Relaxed structures from a DFT study of the fcc Cu(111) / 4 atomic planes of hcp Ti(0001) / fcc Cu(111) junction

They can include metastable forms and reference structures, such as a clean host or a free molecule. Learned potentials proposed many of the starting structures, and made any amorphous part.

The stack (Cu40Ti12), relaxed in r2SCAN under constraints:
52
Lattice="5.0661 0 0 -2.533 4.3874 0 0 0 42" pbc="T T F"
Cu 0 1.462 6.5
Cu 2.533 1.462 6.5
Cu -1.267 3.656 6.5
Cu 1.267 3.656 6.5
Cu 1.267 0.731 8.562
Cu 3.8 0.731 8.562
Cu 0 2.925 8.562
Cu 2.533 2.925 8.562
Cu 0.008 0 10.615
Cu 2.544 0.006 10.614
Cu -1.261 2.198 10.622
Cu 1.269 2.196 10.616
Cu 0.008 1.447 12.684
Cu 2.532 1.483 12.681
Cu -1.23 3.672 12.68
Cu 1.28 3.661 12.677
Cu 2.603 3.027 14.749
Cu 1.279 0.742 14.836
Cu 3.7 0.726 14.759
Cu 0.065 2.837 14.766
Ti -0.35 0.767 17.04
Ti 2.106 2.189 17.04
Ti -0.417 3.737 17.05
Ti 1.279 0.785 19.309
Ti -1.251 2.218 19.253
Ti 1.307 3.697 19.258
Ti -0.414 0.768 21.714
Ti 2.147 2.243 21.709
Ti -0.39 3.675 21.658
Ti 1.319 0.729 23.918
Ti -1.22 2.274 23.928
Ti 1.241 3.69 23.927
Cu -0.41 3.694 26.131
Cu 3.323 1.409 26.21
Cu 0.8 1.597 26.204
Cu 2.232 3.698 26.214
Cu 3.394 0.02 28.285
Cu 0.875 0.055 28.286
Cu -0.432 2.24 28.284
Cu 2.122 2.235 28.29
Cu -0.415 0.766 30.345
Cu 2.122 0.769 30.353
Cu -1.684 2.964 30.352
Cu 0.848 2.958 30.351
Cu 0.846 1.495 32.405
Cu 3.379 1.495 32.405
Cu -0.421 3.688 32.405
Cu 2.112 3.688 32.405
Cu 0.846 0.032 34.467
Cu 3.379 0.032 34.467
Cu -0.421 2.226 34.467
Cu 2.112 2.226 34.467

The stack (Cu40Ti12), relaxed in r2SCAN under constraints:
52
Lattice="5.0661 0 0 -2.533 4.3874 0 0 0 42" pbc="T T F"
Cu 0 1.462 6.5
Cu 2.533 1.462 6.5
Cu -1.267 3.656 6.5
Cu 1.267 3.656 6.5
Cu 1.267 0.731 8.562
Cu 3.8 0.731 8.562
Cu 0 2.925 8.562
Cu 2.533 2.925 8.562
Cu 0.004 0.004 10.613
Cu 1.265 2.198 10.62
Cu 3.794 2.195 10.611
Cu 0.002 4.386 10.615
Cu -0.019 1.482 12.671
Cu 2.527 1.45 12.681
Cu -1.264 3.653 12.673
Cu 1.29 3.669 12.682
Cu 1.142 0.715 14.722
Cu 3.778 0.739 14.83
Cu 2.584 2.84 14.78
Cu 0.061 3.009 14.756
Ti 2.044 0.787 17.027
Ti -0.574 2.21 17.034
Ti 1.967 3.743 17.048
Ti 1.139 2.228 19.25
Ti 3.664 0.804 19.302
Ti -1.364 3.717 19.25
Ti 2.005 3.693 21.647
Ti 1.973 0.779 21.704
Ti -0.534 2.265 21.698
Ti 3.713 0.752 23.905
Ti 1.172 2.286 23.914
Ti -1.439 3.708 23.922
Cu 1.899 3.706 26.12
Cu 0.552 1.427 26.184
Cu 3.093 1.598 26.182
Cu -0.53 3.706 26.228
Cu 0.625 0.037 28.272
Cu 3.175 0.07 28.278
Cu -0.649 2.245 28.277
Cu 1.865 2.253 28.266
Cu 1.88 0.781 30.331
Cu 4.417 0.784 30.34
Cu 0.61 2.978 30.336
Cu 3.142 2.973 30.335
Cu 0.605 1.511 32.388
Cu 3.138 1.511 32.388
Cu -0.661 3.704 32.388
Cu 1.872 3.704 32.388
Cu 0.605 0.048 34.45
Cu 3.138 0.048 34.45
Cu -0.661 2.242 34.45
Cu 1.872 2.242 34.45

The stack (Cu40Ti12), relaxed in r2SCAN under constraints:
52
Lattice="5.0661 0 0 -2.533 4.3874 0 0 0 42" pbc="T T F"
Cu 0 1.462 6.5
Cu 2.533 1.462 6.5
Cu -1.267 3.656 6.5
Cu 1.267 3.656 6.5
Cu 1.267 0.731 8.562
Cu 3.8 0.731 8.562
Cu 0 2.925 8.562
Cu 2.533 2.925 8.562
Cu -0.001 0.002 10.612
Cu 2.537 0.003 10.621
Cu -1.258 2.197 10.616
Cu 1.274 2.192 10.617
Cu 0.015 1.462 12.677
Cu 2.565 1.47 12.688
Cu 1.272 3.641 12.681
Cu -1.278 3.676 12.673
Cu -0.105 2.926 14.723
Cu 3.879 0.644 14.771
Cu 1.337 0.82 14.778
Cu 2.534 2.922 14.834
Ti 0.807 2.885 17.03
Ti -1.807 4.317 17.044
Ti 3.259 1.465 17.052
Ti -0.072 1.436 19.257
Ti 2.425 2.904 19.309
Ti -0.096 4.333 19.254
Ti 3.295 1.404 21.658
Ti 0.733 2.886 21.713
Ti -1.767 4.364 21.707
Ti 2.467 0.004 23.93
Ti -0.143 1.417 23.928
Ti 2.467 2.851 23.914
Cu 3.247 1.476 26.131
Cu 0.822 1.494 26.221
Cu -0.631 3.587 26.219
Cu 1.921 3.77 26.186
Cu 0.707 0.025 28.289
Cu 3.223 0.028 28.28
Cu -0.551 2.196 28.289
Cu 1.998 2.234 28.285
Cu 1.971 0.753 30.349
Cu 0.708 2.942 30.345
Cu 4.503 0.746 30.351
Cu 3.244 2.946 30.353
Cu 0.703 1.476 32.404
Cu 3.236 1.476 32.404
Cu -0.563 3.67 32.404
Cu 1.97 3.67 32.404
Cu 0.703 0.014 34.465
Cu 3.236 0.014 34.465
Cu -0.563 2.208 34.465
Cu 1.97 2.208 34.465

The stack (Cu40Ti12), relaxed in r2SCAN under constraints:
52
Lattice="5.0661 0 0 -2.533 4.3874 0 0 0 42" pbc="T T F"
Cu 0 1.462 6.5
Cu 2.533 1.462 6.5
Cu -1.267 3.656 6.5
Cu 1.267 3.656 6.5
Cu 1.267 0.731 8.562
Cu 3.8 0.731 8.562
Cu 0 2.925 8.562
Cu 2.533 2.925 8.562
Cu 0.012 0.007 10.615
Cu 2.542 0.001 10.614
Cu -1.262 2.197 10.616
Cu 1.274 2.2 10.622
Cu 2.545 1.447 12.679
Cu 0.003 1.486 12.685
Cu -1.249 3.666 12.677
Cu 1.304 3.674 12.682
Cu 2.601 2.838 14.743
Cu 1.177 0.736 14.768
Cu 3.824 0.748 14.836
Cu 0.069 3.037 14.762
Ti 2.235 0.742 17.041
Ti 2.17 3.717 17.03
Ti -0.369 2.162 17.059
Ti 3.869 0.724 19.311
Ti 1.368 2.213 19.253
Ti -1.204 3.69 19.256
Ti 2.17 0.732 21.711
Ti -0.329 2.218 21.655
Ti 2.207 3.639 21.708
Ti 3.908 0.778 23.906
Ti 1.301 2.198 23.926
Ti -1.166 3.616 23.933
Cu -0.319 2.212 26.127
Cu 0.897 0.122 26.21
Cu 2.327 2.23 26.203
Cu 0.893 4.316 26.201
Cu 0.955 1.512 28.287
Cu 3.497 1.475 28.284
Cu -0.339 3.673 28.283
Cu 2.214 3.684 28.288
Cu 0.945 0.027 30.351
Cu 3.475 0.023 30.35
Cu -0.32 2.217 30.356
Cu 2.216 2.221 30.352
Cu -0.324 0.754 32.406
Cu 2.209 0.754 32.406
Cu -1.591 2.948 32.406
Cu 0.942 2.948 32.406
Cu 0.942 1.485 34.467
Cu 3.475 1.485 34.467
Cu -0.324 3.679 34.467
Cu 2.209 3.679 34.467

The stack (Cu39Ti12), relaxed in r2SCAN under constraints:
51
Lattice="5.0661 0 0 -2.533 4.3874 0 0 0 42" pbc="T T F"
Cu 0 1.462 6.5
Cu 2.533 1.462 6.5
Cu -1.267 3.656 6.5
Cu 1.267 3.656 6.5
Cu 1.267 0.731 8.562
Cu 3.8 0.731 8.562
Cu 0 2.925 8.562
Cu 2.533 2.925 8.562
Cu 2.536 0.003 10.614
Cu -1.257 2.196 10.614
Cu 1.273 2.192 10.621
Cu -2.531 4.384 10.614
Cu 0.016 1.443 12.68
Cu 2.564 1.478 12.68
Cu -1.256 3.659 12.676
Cu 1.257 3.662 12.68
Cu 1.387 0.733 14.754
Cu 3.813 0.72 14.831
Cu -0.056 2.83 14.754
Cu 2.491 3.013 14.76
Ti 0.393 0.687 17.045
Ti 3.021 2.113 17.038
Ti 0.479 3.675 17.045
Ti 1.303 2.156 19.233
Ti -1.234 3.615 19.247
Ti 3.83 0.695 19.343
Ti 0.56 0.627 21.67
Ti 2.996 2.286 21.676
Ti 0.34 3.565 21.676
Ti 3.837 0.695 23.741
Ti 1.298 2.153 23.796
Ti -1.235 3.621 24.38
Cu 0.026 1.429 25.922
Cu 2.568 1.405 25.92
Cu 1.318 3.62 25.921
Cu 1.3 0.67 27.929
Cu 0.028 2.888 27.931
Cu 2.583 2.881 27.932
Cu 3.838 0.685 27.977
Cu 1.311 2.147 30
Cu -1.221 2.153 30.007
Cu -2.484 4.338 30.007
Cu 0.04 4.339 30.007
Cu 0.051 1.416 32.058
Cu 2.584 1.416 32.058
Cu -1.216 3.61 32.058
Cu 1.317 3.61 32.058
Cu 1.317 0.685 34.12
Cu 3.85 0.685 34.12
Cu 0.051 2.878 34.12
Cu 2.584 2.878 34.12

The stack (Cu39Ti12), relaxed in r2SCAN under constraints:
51
Lattice="5.0661 0 0 -2.533 4.3874 0 0 0 42" pbc="T T F"
Cu 0 1.462 6.5
Cu 2.533 1.462 6.5
Cu -1.267 3.656 6.5
Cu 1.267 3.656 6.5
Cu 1.267 0.731 8.562
Cu 3.8 0.731 8.562
Cu 0 2.925 8.562
Cu 2.533 2.925 8.562
Cu 2.54 0.004 10.613
Cu 5.064 0.003 10.613
Cu -1.263 2.189 10.613
Cu 1.27 2.194 10.62
Cu -1.26 3.658 12.643
Cu 0 1.455 12.687
Cu 2.555 1.461 12.689
Cu 1.27 3.672 12.69
Cu 1.286 0.724 14.699
Cu -0.008 2.913 14.699
Cu 2.535 2.938 14.698
Ti 3.801 0.733 16.248
Ti 1.273 2.194 16.825
Ti -1.266 3.652 16.876
Ti 0.309 0.783 18.94
Ti 2.969 2.07 18.946
Ti 0.525 3.73 18.942
Ti -1.261 3.654 21.278
Ti 3.809 0.724 21.373
Ti 1.269 2.184 21.376
Ti 0.458 0.679 23.578
Ti 2.988 2.237 23.57
Ti 0.369 3.648 23.572
Cu -1.279 3.648 25.783
Cu 2.453 1.368 25.854
Cu -0.072 1.552 25.858
Cu 1.361 3.655 25.86
Cu 0.005 0.012 27.938
Cu 1.252 2.194 27.94
Cu 3.763 2.197 27.938
Cu -0.01 4.366 27.936
Cu -0.011 1.465 30.004
Cu 2.52 1.461 30.004
Cu -1.275 3.655 30.009
Cu 1.261 3.659 30.003
Cu 1.262 0.734 32.058
Cu 3.795 0.734 32.058
Cu -0.005 2.928 32.058
Cu 2.528 2.928 32.058
Cu 2.528 0.003 34.12
Cu 5.061 0.003 34.12
Cu 1.262 2.197 34.12
Cu 3.795 2.197 34.12

One of the parted halves (Cu20Ti12), relaxed in r2SCAN with the first 8 atoms held:
32
Lattice="5.0661 0 0 -2.533 4.3874 0 0 0 42" pbc="T T F"
Cu 0 1.462 6.5
Cu 2.533 1.462 6.5
Cu -1.267 3.656 6.5
Cu 1.267 3.656 6.5
Cu 1.267 0.731 8.562
Cu 3.8 0.731 8.562
Cu 0 2.925 8.562
Cu 2.533 2.925 8.562
Cu 2.541 0.005 10.614
Cu -1.263 2.197 10.62
Cu 1.266 2.195 10.614
Cu -2.527 4.386 10.613
Cu 0.003 1.444 12.677
Cu 2.527 1.482 12.68
Cu -1.237 3.669 12.679
Cu 1.277 3.661 12.675
Cu 0.063 2.834 14.746
Cu 1.271 0.738 14.828
Cu 3.695 0.73 14.757
Cu 2.594 3.025 14.758
Ti -0.349 0.72 17.042
Ti 2.09 2.136 17.042
Ti -0.436 3.704 17.029
Ti -1.249 2.195 19.231
Ti 1.27 3.649 19.236
Ti 1.283 0.716 19.338
Ti 4.556 0.719 21.68
Ti 2.18 2.268 21.68
Ti -0.357 3.552 21.687
Ti 1.281 0.72 23.723
Ti -1.252 2.177 23.924
Ti 1.286 3.641 23.921

One of the parted halves (Cu20Ti12, net moment 3.3 μB), relaxed in r2SCAN with the first 8 atoms held:
32
Lattice="5.0661 0 0 -2.533 4.3874 0 0 0 42" pbc="T T F"
Cu 0 1.462 6.5
Cu 2.533 1.462 6.5
Cu -1.267 3.656 6.5
Cu 1.267 3.656 6.5
Cu 1.267 0.731 8.562
Cu 3.8 0.731 8.562
Cu 0 2.925 8.562
Cu 2.533 2.925 8.562
Cu 2.541 0.005 10.613
Cu -1.264 2.198 10.62
Cu 1.266 2.195 10.614
Cu -2.527 4.386 10.613
Cu 0.002 1.444 12.678
Cu 2.526 1.482 12.68
Cu -1.236 3.67 12.679
Cu 1.277 3.66 12.675
Cu 1.269 0.739 14.831
Cu 3.692 0.726 14.756
Cu 0.061 2.833 14.751
Cu 2.596 3.024 14.755
Ti -0.367 0.739 17.042
Ti 2.085 2.16 17.041
Ti -0.441 3.712 17.032
Ti -1.262 2.209 19.242
Ti 1.264 3.667 19.245
Ti 1.272 0.738 19.304
Ti 4.599 0.737 21.71
Ti 2.142 2.243 21.711
Ti -0.392 3.617 21.714
Ti 1.271 0.739 23.849
Ti -1.262 2.199 23.931
Ti 1.273 3.663 23.931

One of the parted halves (Cu20), relaxed in r2SCAN with the first 8 atoms held:
20
Lattice="5.0661 0 0 -2.533 4.3874 0 0 0 42" pbc="T T F"
Cu 0.846 1.495 32.405
Cu 3.379 1.495 32.405
Cu -0.421 3.688 32.405
Cu 2.112 3.688 32.405
Cu 0.846 0.032 34.467
Cu 3.379 0.032 34.467
Cu -0.421 2.226 34.467
Cu 2.112 2.226 34.467
Cu 3.382 1.497 26.25
Cu -0.418 3.69 26.249
Cu 2.115 3.69 26.25
Cu 0.849 1.497 26.25
Cu 0.853 0.037 28.292
Cu 3.385 0.037 28.291
Cu -0.413 2.23 28.292
Cu 2.12 2.231 28.292
Cu -0.418 0.765 30.349
Cu 2.116 0.766 30.349
Cu -1.684 2.96 30.349
Cu 0.849 2.959 30.349
